Relaxed structures: Pd3Te8

Hydrostatic pressure was applied to Pd3Te8. The atoms and the lattice relaxed at each pressure.

Pd3Te8 (R-3), relaxed in PBEsol (VASP):
{"group": "R-3", "cell": {"a": 9.335, "c": 10.68}, "sites": [["Pd", "9d", 0, 0.5, 0.5], ["Te", "6c", 0, 0, 0.1351], ["Te", "18f", 0.0022, 0.2426, 0.604]]}

Pd3Te8 (R-3), relaxed in MS0 (VASP):
{"group": "R-3", "cell": {"a": 9.341, "c": 10.647}, "sites": [["Pd", "9d", 0, 0.5, 0.5], ["Te", "6c", 0, 0, 0.1365], ["Te", "18f", 0.0022, 0.2438, 0.604]]}

Pd3Te8 (R-3), at 2 GPa, relaxed in r2SCAN (VASP):
{"group": "R-3", "cell": {"a": 9.397, "c": 10.73}, "sites": [["Pd", "9d", 0, 0.5, 0.5], ["Te", "6c", 0, 0, 0.1321], ["Te", "18f", 0.0008, 0.7587, 0.3978]]}

Pd3Te8 (R-3), at 2 GPa, relaxed in PBEsol (VASP):
{"group": "R-3", "cell": {"a": 9.242, "c": 10.629}, "sites": [["Pd", "9d", 0, 0.5, 0.5], ["Te", "6c", 0, 0, 0.1352], ["Te", "18f", 0.0031, 0.2413, 0.6043]]}

Pd3Te8 (R-3), at 2 GPa, relaxed in MS0 (VASP):
{"group": "R-3", "cell": {"a": 9.242, "c": 10.602}, "sites": [["Pd", "9d", 0, 0.5, 0.5], ["Te", "6c", 0, 0, 0.1368], ["Te", "18f", 0.0032, 0.2423, 0.6044]]}

Pd3Te8 (R-3), at 4 GPa, relaxed in r2SCAN (VASP):
{"group": "R-3", "cell": {"a": 9.312, "c": 10.662}, "sites": [["Pd", "9d", 0, 0.5, 0.5], ["Te", "6c", 0, 0, 0.1326], ["Te", "18f", 0.0002, 0.2403, 0.6024]]}

Pd3Te8 (R-3), at 4 GPa, relaxed in PBEsol (VASP):
{"group": "R-3", "cell": {"a": 9.157, "c": 10.588}, "sites": [["Pd", "9d", 0, 0.5, 0.5], ["Te", "6c", 0, 0, 0.1353], ["Te", "18f", 0.0039, 0.2401, 0.6047]]}

Pd3Te8 (R-3), at 4 GPa, relaxed in MS0 (VASP):
{"group": "R-3", "cell": {"a": 9.15, "c": 10.57}, "sites": [["Pd", "9d", 0, 0.5, 0.5], ["Te", "6c", 0, 0, 0.137], ["Te", "18f", 0.0041, 0.241, 0.605]]}

Pd3Te8 (R-3), at 8 GPa, relaxed in r2SCAN (VASP):
{"group": "R-3", "cell": {"a": 9.168, "c": 10.553}, "sites": [["Pd", "9d", 0, 0.5, 0.5], ["Te", "6c", 0, 0, 0.1332], ["Te", "18f", 0.0016, 0.2386, 0.603]]}

Pd3Te8 (R-3), at 8 GPa, relaxed in PBEsol (VASP):
{"group": "R-3", "cell": {"a": 9.008, "c": 10.529}, "sites": [["Pd", "9d", 0, 0.5, 0.5], ["Te", "6c", 0, 0, 0.1353], ["Te", "18f", 0.0054, 0.2382, 0.6056]]}

Pd3Te8 (R-3), at 8 GPa, relaxed in MS0 (VASP):
{"group": "R-3", "cell": {"a": 8.998, "c": 10.515}, "sites": [["Pd", "9d", 0, 0.5, 0.5], ["Te", "6c", 0, 0, 0.1368], ["Te", "18f", 0.0057, 0.2389, 0.6059]]}
